Relaxed structures from a DFT study of an ordered monolayer of the thiol C12H23F3S (R-SH → RS* + H*, R = 12,12,12-trifluorododecyl, H* on a surface anion) on bare anatase TiO2(101)

They can include metastable forms, forms that only their symmetry keeps from distorting, and reference structures, such as a clean host or a free molecule. Many lattices were held, and may come from another functional. Learned potentials proposed many of the starting structures, and made any amorphous part.

A slab (24 C, 6 F, 46 H, 48 O, 2 S and 24 Ti atoms), relaxed in rev-vdW-DF2 with the first 18 atoms held:
150
Lattice="-5.6626 -5.1237 0 5.6626 -5.1237 0 0 0 48" pbc="T T F"
O -0.002 -8.722 1
O -1.889 -3.598 1
O 1.886 -3.598 1
O -1.889 -6.62 1.66
O 1.886 -6.62 1.66
O -0.002 -1.496 1.66
Ti -0.001 -7.128 1.879
Ti -1.889 -2.004 1.879
Ti 1.886 -2.004 1.879
Ti -0.002 -9.903 2.408
O -3.777 -5.164 2.402
O -0.002 -5.164 2.402
O 3.773 -5.164 2.402
Ti -1.89 -4.779 2.408
Ti 1.885 -4.779 2.408
O -0.001 -8.077 3.378
O -1.889 -2.953 3.378
O 1.886 -2.953 3.378
O -1.89 -5.209 4.471
O 1.887 -5.212 4.478
O -0.002 -0.089 4.477
Ti -0.002 -8.592 5.338
Ti -1.889 -3.457 5.338
Ti 1.886 -3.469 5.336
O -1.89 -8.176 5.392
O 1.885 -8.176 5.393
O 0 -3.052 5.393
O -3.777 -6.68 5.98
O -0.002 -6.68 5.981
O 3.773 -6.68 5.982
Ti -1.89 -6.294 6.031
Ti 1.883 -6.301 6.052
Ti 0.001 -1.176 6.051
O 0.001 -9.627 6.891
O -1.889 -4.497 6.887
O 1.882 -4.503 6.893
O -1.89 -6.707 8.006
O 1.891 -6.721 8.03
O -0.005 -1.597 8.031
Ti -0.001 -10.058 8.86
Ti -1.889 -4.911 8.859
Ti 1.885 -4.933 8.858
O -3.778 -4.537 8.932
O 0 -4.536 8.934
O 3.773 -4.536 8.921
O -0.001 -8.164 9.504
Ti -1.889 -7.76 9.544
O -1.889 -3.047 9.536
O 1.885 -3.043 9.514
Ti 1.88 -7.773 9.608
Ti 0.004 -2.646 9.611
O -1.892 -5.995 10.418
O 1.886 -5.998 10.434
O -0.002 -0.869 10.435
O -1.874 -8.224 11.494
O 1.872 -8.243 11.571
O 0.005 -3.113 11.569
Ti -1.887 -6.377 12.443
Ti 1.886 -6.41 12.446
O -3.78 -5.997 12.481
O -0.002 -6.001 12.479
O 3.774 -6.03 12.479
Ti -0.002 -1.29 12.46
Ti 3.778 -4.044 12.999
Ti -0.001 -4.059 13.149
O 1.908 -4.55 13.206
O -1.889 -4.543 13.237
Ti -3.791 -4.062 13.153
O -0.027 -9.684 13.262
O -1.889 -7.561 13.901
O 1.854 -7.52 13.965
O 0.017 -2.398 13.963
H 0.657 -6.275 15.232
H 2.147 -3.755 15.418
H 0.673 -0.722 15.52
S -3.779 -5.251 15.668
S 0.165 -5.103 15.727
C 1.775 -4.374 16.247
H 0.682 -8.378 16.373
H 2.476 -5.208 16.407
H -2.586 -2.627 16.366
C -4.245 -3.926 16.843
H -2.311 -7.427 16.991
C -2.97 -3.184 17.242
H 0.875 -2.731 17.315
H -2.191 -3.922 17.508
C 1.633 -3.517 17.497
H -4.707 -4.406 17.722
C 2.966 -2.857 17.866
H 4.16 -6.058 18.003
H 3.713 -3.641 18.098
H 1.707 -6.612 18.189
H 1.26 -4.127 18.341
C 2.483 -7.365 18.429
H -1.136 -5.766 18.574
C 3.78 -6.67 18.848
H -3.588 -6.26 18.819
H -1.106 -2.314 19.035
C -2.826 -7.03 19.055
H 2.09 -7.944 19.287
C -1.517 -6.339 19.441
H -0.361 -9.605 19.649
H -0.747 -7.105 19.658
H 2.85 -5.03 19.921
H 2.444 -2.462 19.93
C 3.636 -5.792 20.09
H -0.008 -4.1 20.217
H -2.443 -4.654 20.443
C 4.937 -5.097 20.495
C -1.667 -5.417 20.652
H 0.057 -0.738 20.674
H 3.277 -6.414 20.935
C -0.368 -4.722 21.06
H 0.418 -5.486 21.227
H 0.813 -8.04 21.316
H -2.046 -6.008 21.508
H -1.649 -8.575 21.552
C -0.87 -9.342 21.736
H 1.15 -2.53 21.829
H -1.275 -3.08 22.148
C 0.43 -8.656 22.154
H -4.459 -4.302 22.342
C -0.493 -3.848 22.309
H 4.42 -4.832 22.577
C 0.826 -3.166 22.676
H 1.614 -3.935 22.796
H 2 -6.505 23.085
H -0.448 -6.974 23.198
H -0.841 -4.463 23.162
C 0.278 -7.784 23.401
H -3.286 -6.087 23.4
H -0.027 -1.546 23.847
C 1.602 -7.179 23.866
C 0.758 -2.316 23.946
H 2.346 -7.984 24.003
H -0.152 -8.392 24.217
C -3.556 -6.772 24.222
H -2.757 -7.527 24.302
F 3.283 -4.928 24.759
H 0.471 -2.944 24.808
H 0.728 -5.582 25.083
C 1.45 -6.411 25.181
C -3.515 -5.962 25.491
F -4.461 -4.964 25.505
F -2.297 -5.34 25.643
C 2.745 -5.82 25.673
F 3.708 -6.769 25.883
H 1.079 -7.077 25.978
F -3.722 -6.715 26.605
F 2.595 -5.132 26.837

A slab (24 C, 6 F, 46 H, 48 O, 2 S and 24 Ti atoms), relaxed in rev-vdW-DF2 with the first 18 atoms held:
150
Lattice="-5.6626 -5.1237 0 5.6626 -5.1237 0 0 0 48" pbc="T T F"
O -0.002 -8.722 1
O -1.889 -3.598 1
O 1.886 -3.598 1
O -1.889 -6.62 1.66
O 1.886 -6.62 1.66
O -0.002 -1.496 1.66
Ti -0.001 -7.128 1.878
Ti -1.889 -2.004 1.878
Ti 1.886 -2.004 1.878
Ti -0.002 -9.903 2.408
O -3.777 -5.164 2.402
O -0.002 -5.164 2.402
O 3.773 -5.164 2.402
Ti -1.89 -4.779 2.408
Ti 1.885 -4.779 2.408
O -0.001 -8.077 3.378
O -1.889 -2.953 3.378
O 1.886 -2.953 3.378
O -1.886 -5.213 4.488
O 1.884 -5.213 4.486
O -0.002 -0.083 4.475
Ti -0.001 -8.574 5.337
Ti -1.886 -3.476 5.317
Ti 1.883 -3.472 5.318
O -1.892 -8.17 5.395
O 1.89 -8.17 5.393
O -0.001 -3.05 5.392
O -3.778 -6.677 5.987
O -0.001 -6.68 5.996
O 3.776 -6.676 5.986
Ti -0.002 -1.167 6.039
Ti -1.897 -6.319 6.094
Ti 1.895 -6.316 6.087
O 0 -9.607 6.888
O -1.897 -4.485 6.893
O 1.896 -4.486 6.89
O -0.001 -1.555 8.017
O -1.885 -6.691 8.059
O 1.884 -6.692 8.058
Ti -1.883 -4.898 8.806
Ti 1.884 -4.896 8.805
Ti 0 -9.991 8.856
O -3.769 -4.489 8.949
O 0 -4.488 8.914
O 3.771 -4.488 8.947
O -1.887 -3.008 9.548
O 1.889 -3.005 9.539
O 0 -8.138 9.559
Ti 0 -2.592 9.564
Ti -1.9 -7.784 9.72
Ti 1.899 -7.779 9.709
O -1.885 -5.919 10.431
O 1.894 -5.915 10.427
O 0.001 -0.81 10.414
O 0.014 -2.999 11.521
O -1.872 -8.11 11.656
O 1.861 -8.105 11.653
Ti -1.869 -6.29 12.309
Ti 1.885 -6.285 12.308
O -3.784 -5.847 12.444
O 3.788 -5.831 12.436
Ti 0.003 -1.16 12.449
O 0.011 -5.941 12.463
Ti -0.001 -3.941 13.035
O -1.843 -4.461 13.171
O 1.851 -4.449 13.22
O 0.01 -9.604 13.443
Ti -3.756 -4.101 13.383
Ti 3.738 -4.1 13.41
O -0.016 -2.319 13.903
O -1.974 -7.333 14.016
O 2.008 -7.324 14.008
H 2.623 -6.967 14.703
H -2.368 -6.849 14.796
H 1.114 -5.276 15.477
S 3.519 -5 15.608
S -3.101 -4.835 15.568
H 1.118 -2.878 16.018
H 0.17 -8.126 16.327
C 1.811 -4.924 16.261
H 0.368 -0.348 16.346
C -4.475 -4.866 16.76
C 1.355 -3.583 16.835
H 1.793 -5.688 17.058
C 0.677 -8.613 17.182
H -0.633 -4.385 17.175
H 2.174 -3.13 17.423
H -0.944 -1.954 17.433
H 1.53 -7.966 17.461
H -4.077 -5.403 17.638
C 0.131 -3.808 17.732
H -1.492 -7.009 17.906
H 4.604 -4.38 18.089
C -0.516 -2.534 18.272
C -0.291 -8.756 18.358
H 0.438 -4.448 18.584
H 0.255 -1.889 18.736
C -0.99 -7.466 18.783
H -2.36 -3.506 18.852
H 2.893 -6.147 19.013
H -0.247 -6.723 19.129
H 0.256 -9.178 19.224
C -1.606 -2.83 19.301
H -3.229 -5.97 19.522
H 2.91 -3.35 19.524
C 3.364 -6.705 19.847
C -2.016 -7.729 19.886
H -1.163 -3.394 20.147
H 4.122 -6.02 20.275
C -2.761 -6.491 20.381
H 1.553 -7.708 20.474
H -1.509 -8.214 20.744
H 1.117 -5.233 20.681
H -2.041 -5.768 20.811
C 2.313 -7.029 20.908
H 1.099 -2.408 20.968
H -5.075 -5.081 21.163
C 1.833 -1.711 21.418
C 1.615 -5.801 21.493
H 2.791 -7.599 21.726
H 2.369 -5.113 21.922
C -4.565 -5.621 21.985
H -0.161 -6.86 22.13
H 2.304 -2.271 22.248
H -0.649 -4.394 22.349
H -3.833 -4.906 22.406
C 0.584 -6.164 22.563
H -0.681 -1.553 22.626
H 4.55 -4.192 22.875
C 0.077 -0.872 23.059
C -0.135 -4.951 23.154
H 1.082 -6.728 23.376
H 0.6 -4.259 23.597
C 5.042 -4.779 23.672
H -1.939 -6.013 23.783
H 0.579 -1.444 23.861
F -2.495 -3.399 23.982
H 0.133 -9.242 24.137
C -1.153 -5.373 24.216
H 3.217 -5.819 24.264
F 2.696 -3.202 24.463
C 4.004 -5.194 24.717
C -1.842 -4.217 24.886
H -0.668 -5.956 25.017
C 3.32 -4.03 25.379
H 4.469 -5.791 25.519
F -0.974 -3.408 25.567
F -2.792 -4.628 25.778
F -1.476 -8.357 26.077
F 2.349 -4.428 26.253

A slab (12 C, 3 F, 23 H, 32 O, 1 S and 16 Ti atoms), relaxed in rev-vdW-DF2 with the first 12 atoms held:
87
Lattice="1.8875 5.1237 0 -7.5501 0 0 0 0 48" pbc="T T F"
O -3.777 1.525 1
O -0.002 1.525 1
O -5.664 3.627 1.66
O -1.889 3.627 1.66
Ti -3.776 3.12 1.878
Ti -0.001 3.12 1.878
Ti -3.777 0.345 2.408
Ti -0.002 0.345 2.408
O -3.777 5.083 2.402
O -0.002 5.083 2.402
O -3.776 2.171 3.378
O -0.001 2.171 3.378
O -5.666 5.034 4.478
O -1.89 5.036 4.471
Ti -3.779 1.664 5.338
Ti -0.003 1.654 5.336
O -5.666 2.069 5.393
O -1.889 2.07 5.392
O -3.779 3.566 5.979
O -0.003 3.567 5.981
Ti -1.889 3.952 6.033
Ti -5.668 3.946 6.053
O -3.781 0.621 6.887
O 0 0.618 6.892
O -5.668 3.523 8.033
O -1.894 3.532 8.013
Ti -3.782 0.204 8.862
Ti -0.004 0.186 8.856
O -5.668 0.582 8.938
O -1.891 0.589 8.916
O -3.781 2.078 9.519
O -0.004 2.078 9.521
Ti -5.672 2.472 9.617
Ti -1.888 2.485 9.556
O -1.883 4.249 10.425
O -5.672 4.251 10.434
O -1.9 2.008 11.515
O -5.666 2.006 11.576
Ti -5.661 3.842 12.447
Ti -1.9 3.853 12.459
O -0.004 4.227 12.475
O -3.775 4.265 12.458
Ti -1.885 1.068 13.028
Ti -5.657 1.067 13.174
O -3.761 0.547 13.297
O -0.021 0.573 13.263
O -1.911 2.68 13.917
O -5.615 2.744 13.954
H -4.536 4.009 15.302
S -5.987 0.119 15.688
H -3.228 1.296 15.826
H -2.031 4.01 15.803
C -2.53 4.727 16.474
C -3.523 0.803 16.77
H -0.876 1.866 16.899
H 0.121 4.674 16.99
H -4.079 1.558 17.356
H -2.797 4.209 17.41
C -2.283 0.354 17.551
C -1.289 1.476 17.849
H -6.216 2.412 18.019
H -7.217 0.126 18.304
H -1.817 2.322 18.331
H -0.722 5.018 18.506
C -0.145 1.016 18.753
C -6.635 2.089 18.994
H -4.021 3.043 19.231
H 0.445 2.99 19.43
H -5.023 0.723 19.462
H -0.56 0.68 19.723
C -5.505 1.616 19.908
C -4.444 2.681 20.19
H -1.852 3.654 20.496
H -2.818 1.31 20.591
H -4.921 3.558 20.663
H -5.931 1.271 20.871
C -3.317 2.165 21.084
C -2.278 3.234 21.426
F 0.424 4.354 21.644
H -0.6 1.876 21.75
H -3.75 1.767 22.021
H -2.768 4.07 21.955
C -1.15 2.665 22.29
C -0.14 3.693 22.717
H -1.549 2.207 23.211
F 0.901 3.14 23.412
F -0.679 4.666 23.518

A slab (12 C, 3 F, 23 H, 32 O, 1 S and 16 Ti atoms), relaxed in rev-vdW-DF2 with the first 12 atoms held:
87
Lattice="1.8875 5.1237 0 -7.5501 0 0 0 0 48" pbc="T T F"
O -3.777 1.525 1
O -0.002 1.525 1
O -5.664 3.627 1.66
O -1.889 3.627 1.66
Ti -3.776 3.12 1.878
Ti -0.001 3.12 1.878
Ti -3.777 0.345 2.408
Ti -0.002 0.345 2.408
O -3.777 5.083 2.402
O -0.002 5.083 2.402
O -3.776 2.171 3.378
O -0.001 2.171 3.378
O -5.665 5.034 4.474
O -1.894 5.031 4.485
Ti -3.781 1.645 5.319
Ti -0.004 1.662 5.338
O -5.665 2.067 5.396
O -1.895 2.071 5.393
O -3.781 3.567 5.987
O -0.005 3.562 5.981
Ti -5.664 3.95 6.039
Ti -1.897 3.926 6.084
O -3.764 0.627 6.892
O -0.017 0.627 6.889
O -5.68 3.545 8.019
O -1.894 3.537 8.053
Ti -3.783 0.202 8.807
Ti -0.006 0.221 8.863
O -5.667 0.61 8.908
O -1.896 0.602 8.962
O -3.784 2.099 9.526
O -0.011 2.09 9.54
Ti -5.663 2.5 9.568
Ti -1.906 2.447 9.706
O -5.644 4.27 10.424
O -1.89 4.306 10.432
O -5.693 2.041 11.529
O -1.925 2.11 11.643
Ti -1.89 3.924 12.316
O 0.012 4.35 12.436
Ti -5.653 3.881 12.461
O -3.771 4.254 12.474
Ti -5.662 1.112 13.056
O -3.805 0.634 13.224
O 0.03 0.569 13.312
Ti -1.878 0.968 13.358
O -5.682 2.731 13.923
O -1.737 2.864 14.003
H -1.19 3.255 14.732
S -1.955 0.167 15.585
H -3.029 4.526 15.607
H -3.859 1.686 15.738
C -3.478 0.854 16.352
C -2.656 4.905 16.579
H -5.25 3.892 16.785
H -6.237 1.107 16.908
H -2.187 4.036 17.079
H -3.161 1.279 17.321
C -5.72 0.275 17.425
C -4.836 4.285 17.734
H 0.121 3.307 17.921
H -0.81 0.497 18.169
H -4.306 3.439 18.216
H -5.333 0.697 18.374
C 1.568 4.744 18.635
C 0.524 3.657 18.892
H -2.088 2.676 19.114
H -1.117 5.004 19.312
H 1.007 2.776 19.354
H -5.572 5.103 19.599
C -0.626 4.13 19.782
C -1.674 3.053 20.071
H -4.255 2.045 20.387
H -3.323 4.403 20.45
H -1.187 2.187 20.555
H -0.219 4.501 20.745
C -2.811 3.563 20.955
C -3.835 2.483 21.311
F -6.527 1.331 21.553
H -5.534 3.82 21.617
H -3.333 1.661 21.852
H -2.387 3.981 21.888
C -4.972 3.048 22.169
C -5.967 2.012 22.613
H -4.577 3.526 23.081
F 0.539 2.563 23.306
F -5.413 1.057 23.426

A slab (12 C, 3 F, 23 H, 32 O, 1 S and 16 Ti atoms), relaxed in rev-vdW-DF2 with the first 12 atoms held:
87
Lattice="1.8875 5.1237 0 -7.5501 0 0 0 0 48" pbc="T T F"
O -3.777 1.525 1
O -0.002 1.525 1
O -5.664 3.627 1.66
O -1.889 3.627 1.66
Ti -3.776 3.12 1.878
Ti -0.001 3.12 1.878
Ti -3.777 0.345 2.408
Ti -0.002 0.345 2.408
O -3.777 5.083 2.402
O -0.002 5.083 2.402
O -3.776 2.171 3.378
O -0.001 2.171 3.378
O -5.666 5.035 4.47
O -1.89 5.033 4.476
Ti -3.779 1.652 5.337
Ti -0.004 1.66 5.339
O -5.665 2.065 5.393
O -1.891 2.066 5.394
O -3.778 3.565 5.976
O -0.003 3.563 5.979
Ti -5.664 3.949 6.032
Ti -1.893 3.943 6.05
O -3.775 0.615 6.891
O -0.007 0.616 6.886
O -5.662 3.527 8.011
O -1.898 3.518 8.027
Ti -3.78 0.18 8.856
Ti -0.004 0.195 8.862
O -5.665 0.582 8.919
O -1.894 0.573 8.935
O -3.779 2.068 9.527
O -0.005 2.075 9.503
Ti -5.663 2.481 9.558
Ti -1.895 2.463 9.607
O -5.658 4.242 10.425
O -1.898 4.239 10.43
O -5.697 2.002 11.514
O -1.868 1.995 11.564
Ti -1.888 3.824 12.437
Ti -5.67 3.836 12.468
O -3.779 4.207 12.479
O -0.001 4.234 12.478
Ti -5.666 1.058 13.026
O -3.793 0.572 13.192
Ti -1.882 1.043 13.152
O 0.013 0.538 13.278
O -5.668 2.667 13.922
O -1.882 2.718 13.952
H -0.854 4.02 15.307
H -3.079 4.838 15.341
H -3.519 1.903 15.595
S -2.063 0.015 15.696
H -5.624 1.106 16.229
C -4.849 0.316 16.263
C -3.497 1.025 16.258
H -4.919 3.531 16.535
H -3.241 1.369 17.273
H -5.342 4.992 17.411
H -2.561 3.669 17.467
C -4.704 4.091 17.467
C -3.242 4.541 17.469
H 0.734 2.3 17.716
H -3.029 5.101 18.4
C 0.945 2.866 18.645
H 0.319 3.778 18.581
C -5.13 3.27 18.681
H -4.503 2.361 18.768
H -1.159 1.028 18.938
H -4.937 3.85 19.602
C -0.954 1.637 19.84
H -1.585 2.543 19.75
H -6.403 1.128 19.92
C 0.521 2.039 19.856
H -1.188 4.967 20.222
H 0.737 2.609 20.782
H -3.466 1.375 21.029
C -2.844 0.467 21.104
C -1.365 0.856 21.088
H 1.147 5.07 21.174
F -3.269 3.845 21.403
H -1.14 1.46 21.988
H -0.776 3.866 22.429
C -1.316 4.826 22.38
C -2.783 4.518 22.501
F -5.437 0.522 22.627
H -2.927 0.283 23.275
F -3.058 3.728 23.586
